Relaxed structures from a DFT study of the reaction SiH3CH3(g) → SiH2CH3* + H* (dissociative adsorption; SiH2CH3 goes to the Sn atom and H to the Si atom) at the two atoms of one dimer (bare Si and bare Sn) on clean Si(001)-2×1

They can include metastable forms and reference structures, such as a clean host or a free molecule. Learned potentials proposed many of the starting structures, and made any amorphous part.

A slab (CH38Si112Sn), relaxed in r2SCAN+rVV10 with the first 64 atoms held:
152
Lattice="15.3748 0 0 0 15.3748 0 0 0 25" pbc="T T F"
H 1.922 0.789 6
H 5.766 0.789 6
H 9.609 0.789 6
H 13.453 0.789 6
H 1.922 3.055 6
H 5.766 3.055 6
H 9.609 3.055 6
H 13.453 3.055 6
H 1.922 4.633 6
H 5.766 4.633 6
H 9.609 4.633 6
H 13.453 4.633 6
H 1.922 6.899 6
H 5.766 6.899 6
H 9.609 6.899 6
H 13.453 6.899 6
H 1.922 8.476 6
H 5.766 8.476 6
H 9.609 8.476 6
H 13.453 8.476 6
H 1.922 10.742 6
H 5.766 10.742 6
H 9.609 10.742 6
H 13.453 10.742 6
H 1.922 12.32 6
H 5.766 12.32 6
H 9.609 12.32 6
H 13.453 12.32 6
H 1.922 14.586 6
H 5.766 14.586 6
H 9.609 14.586 6
H 13.453 14.586 6
Si 1.922 1.922 6.968
Si 5.766 1.922 6.968
Si 9.609 1.922 6.968
Si 13.453 1.922 6.968
Si 1.922 5.766 6.968
Si 5.766 5.766 6.968
Si 9.609 5.766 6.968
Si 13.453 5.766 6.968
Si 1.922 9.609 6.968
Si 5.766 9.609 6.968
Si 9.609 9.609 6.968
Si 13.453 9.609 6.968
Si 1.922 13.453 6.968
Si 5.766 13.453 6.968
Si 9.609 13.453 6.968
Si 13.453 13.453 6.968
Si 0 1.922 8.327
Si 3.844 1.922 8.327
Si 7.687 1.922 8.327
Si 11.531 1.922 8.327
Si 0 5.766 8.327
Si 3.844 5.766 8.327
Si 7.687 5.766 8.327
Si 11.531 5.766 8.327
Si 0 9.609 8.327
Si 3.844 9.609 8.327
Si 7.687 9.609 8.327
Si 11.531 9.609 8.327
Si 0 13.453 8.327
Si 3.844 13.453 8.327
Si 7.687 13.453 8.327
Si 11.531 13.453 8.327
Si 3.909 0 9.683
Si 7.674 -0.001 9.688
Si 11.599 0 9.681
Si 15.362 0 9.686
Si 3.863 3.842 9.684
Si 7.632 3.844 9.69
Si 11.54 3.843 9.689
Si 15.317 3.84 9.675
Si 3.906 7.687 9.682
Si 7.661 7.687 9.682
Si 11.585 7.687 9.681
Si 15.357 7.687 9.686
Si 3.862 11.533 9.684
Si 7.628 11.532 9.687
Si 11.539 11.532 9.688
Si 15.317 11.536 9.674
Si 1.955 0 10.944
Si 9.647 -0.001 10.941
Si 1.893 3.842 10.938
Si 1.952 7.687 10.941
Si 9.627 7.685 10.935
Si 1.892 11.533 10.937
Si 9.58 3.857 10.97
Si 9.576 11.52 10.964
Si 5.795 -0.001 11.144
Si 13.485 0 11.141
Si 5.738 3.841 11.142
Si 13.431 3.83 11.123
Si 5.787 7.687 11.145
Si 13.473 7.687 11.136
Si 5.736 11.534 11.141
Si 13.432 11.546 11.12
Si 1.92 1.923 12.269
Si 9.611 1.917 12.28
Si 1.923 5.763 12.266
Si 9.578 5.79 12.285
Si 1.92 9.611 12.266
Si 9.568 9.587 12.272
Si 1.919 13.451 12.269
Si 9.609 13.455 12.281
Si 13.476 5.747 12.522
Si 5.77 5.758 12.55
Si 5.766 9.617 12.548
Si 13.474 9.63 12.514
Si 13.451 13.455 12.55
Si 5.764 1.918 12.553
Si 13.452 1.92 12.55
Si 5.763 13.455 12.554
Si 11.446 5.729 13.743
Si 11.437 9.642 13.72
Si 3.734 1.817 13.806
Si 11.433 1.773 13.818
Si 0.104 2.032 13.804
Si 7.79 2.014 13.815
Si 0.109 5.649 13.8
Si 7.793 5.709 13.808
Si 3.739 5.871 13.798
Si 3.736 9.506 13.798
Si 0.104 9.723 13.799
Si 7.79 9.666 13.803
Si 0.102 13.342 13.804
Si 7.788 13.356 13.817
Si 3.733 13.558 13.807
Si 11.434 13.598 13.821
Si 0.977 0 14.537
Si 2.849 3.846 14.538
Si 10.498 3.763 14.514
Si 0.978 7.687 14.53
Si 2.846 11.529 14.541
Si 10.498 11.605 14.508
Si 8.692 15.372 14.557
Si 8.164 7.69 15.032
Si 8.292 3.854 15.238
Si 3.203 7.689 15.25
Si 8.29 11.516 15.237
Si 3.198 0.001 15.257
Si 10.922 -0.001 15.304
Si 0.624 3.842 15.271
Sn 10.778 7.69 15.296
Si 0.617 11.53 15.271
H 7.507 7.693 16.372
H 13.541 7.51 17.111
H 12.651 10.399 17.064
Si 12.173 8.001 17.439
C 12.203 9.819 17.874
H 11.194 10.198 18.05
H 11.625 7.172 18.542
H 12.795 9.99 18.775

A slab (CH38Si112Sn), relaxed in r2SCAN+rVV10 with the first 64 atoms held:
152
Lattice="15.3748 0 0 0 15.3748 0 0 0 25" pbc="T T F"
H 1.922 0.789 6
H 5.766 0.789 6
H 9.609 0.789 6
H 13.453 0.789 6
H 1.922 3.055 6
H 5.766 3.055 6
H 9.609 3.055 6
H 13.453 3.055 6
H 1.922 4.633 6
H 5.766 4.633 6
H 9.609 4.633 6
H 13.453 4.633 6
H 1.922 6.899 6
H 5.766 6.899 6
H 9.609 6.899 6
H 13.453 6.899 6
H 1.922 8.476 6
H 5.766 8.476 6
H 9.609 8.476 6
H 13.453 8.476 6
H 1.922 10.742 6
H 5.766 10.742 6
H 9.609 10.742 6
H 13.453 10.742 6
H 1.922 12.32 6
H 5.766 12.32 6
H 9.609 12.32 6
H 13.453 12.32 6
H 1.922 14.586 6
H 5.766 14.586 6
H 9.609 14.586 6
H 13.453 14.586 6
Si 1.922 1.922 6.968
Si 5.766 1.922 6.968
Si 9.609 1.922 6.968
Si 13.453 1.922 6.968
Si 1.922 5.766 6.968
Si 5.766 5.766 6.968
Si 9.609 5.766 6.968
Si 13.453 5.766 6.968
Si 1.922 9.609 6.968
Si 5.766 9.609 6.968
Si 9.609 9.609 6.968
Si 13.453 9.609 6.968
Si 1.922 13.453 6.968
Si 5.766 13.453 6.968
Si 9.609 13.453 6.968
Si 13.453 13.453 6.968
Si 0 1.922 8.327
Si 3.844 1.922 8.327
Si 7.687 1.922 8.327
Si 11.531 1.922 8.327
Si 0 5.766 8.327
Si 3.844 5.766 8.327
Si 7.687 5.766 8.327
Si 11.531 5.766 8.327
Si 0 9.609 8.327
Si 3.844 9.609 8.327
Si 7.687 9.609 8.327
Si 11.531 9.609 8.327
Si 0 13.453 8.327
Si 3.844 13.453 8.327
Si 7.687 13.453 8.327
Si 11.531 13.453 8.327
Si 3.91 0 9.681
Si 7.675 0.001 9.687
Si 11.599 0 9.681
Si 15.361 0 9.686
Si 3.861 3.842 9.684
Si 7.628 3.843 9.686
Si 11.539 3.843 9.689
Si 15.316 3.839 9.674
Si 3.906 7.687 9.682
Si 7.661 7.688 9.681
Si 11.586 7.688 9.681
Si 15.356 7.688 9.686
Si 3.863 11.532 9.683
Si 7.632 11.531 9.689
Si 11.541 11.531 9.69
Si 15.317 11.535 9.676
Si 1.957 0 10.941
Si 9.648 0.001 10.942
Si 1.891 3.843 10.937
Si 1.951 7.688 10.941
Si 9.627 7.69 10.934
Si 1.893 11.532 10.938
Si 9.576 3.855 10.963
Si 9.581 11.517 10.97
Si 5.795 0.001 11.142
Si 13.485 -0.001 11.143
Si 5.736 3.842 11.139
Si 13.432 3.827 11.122
Si 5.787 7.688 11.144
Si 13.474 7.689 11.136
Si 5.738 11.532 11.14
Si 13.432 11.546 11.125
Si 1.921 1.923 12.267
Si 9.609 1.92 12.283
Si 1.92 5.764 12.265
Si 9.567 5.788 12.271
Si 1.923 9.611 12.267
Si 9.578 9.584 12.285
Si 1.924 13.452 12.268
Si 9.612 13.457 12.279
Si 13.474 5.745 12.515
Si 5.766 5.758 12.548
Si 5.769 9.616 12.549
Si 13.475 9.629 12.523
Si 5.764 13.455 12.549
Si 5.764 1.922 12.55
Si 13.452 1.919 12.553
Si 13.453 13.456 12.555
Si 11.437 5.733 13.718
Si 11.445 9.647 13.744
Si 3.736 1.818 13.804
Si 11.433 1.777 13.825
Si 0.106 2.029 13.804
Si 7.786 2.021 13.816
Si 0.105 5.65 13.8
Si 7.79 5.71 13.802
Si 3.737 5.871 13.797
Si 3.74 9.504 13.798
Si 0.11 9.725 13.801
Si 7.792 9.665 13.807
Si 0.109 13.344 13.804
Si 7.788 13.359 13.809
Si 3.739 13.559 13.806
Si 11.431 13.602 13.823
Si 0.994 -0.001 14.536
Si 2.849 3.846 14.54
Si 10.498 3.771 14.507
Si 0.979 7.686 14.531
Si 2.852 11.53 14.538
Si 10.495 11.612 14.517
Si 8.68 0.003 14.557
Si 8.164 7.685 15.033
Si 8.29 3.861 15.236
Si 8.285 11.522 15.233
Si 3.216 0.002 15.261
Si 10.908 0.003 15.304
Si 0.62 3.841 15.27
Si 3.204 7.688 15.251
Sn 10.779 7.685 15.297
Si 0.627 11.532 15.272
H 7.506 7.681 16.372
H 12.698 4.983 17.007
H 13.578 7.884 17.037
Si 12.226 7.379 17.407
C 12.288 5.561 17.838
H 11.292 5.176 18.065
H 11.706 8.2 18.53
H 12.927 5.394 18.708
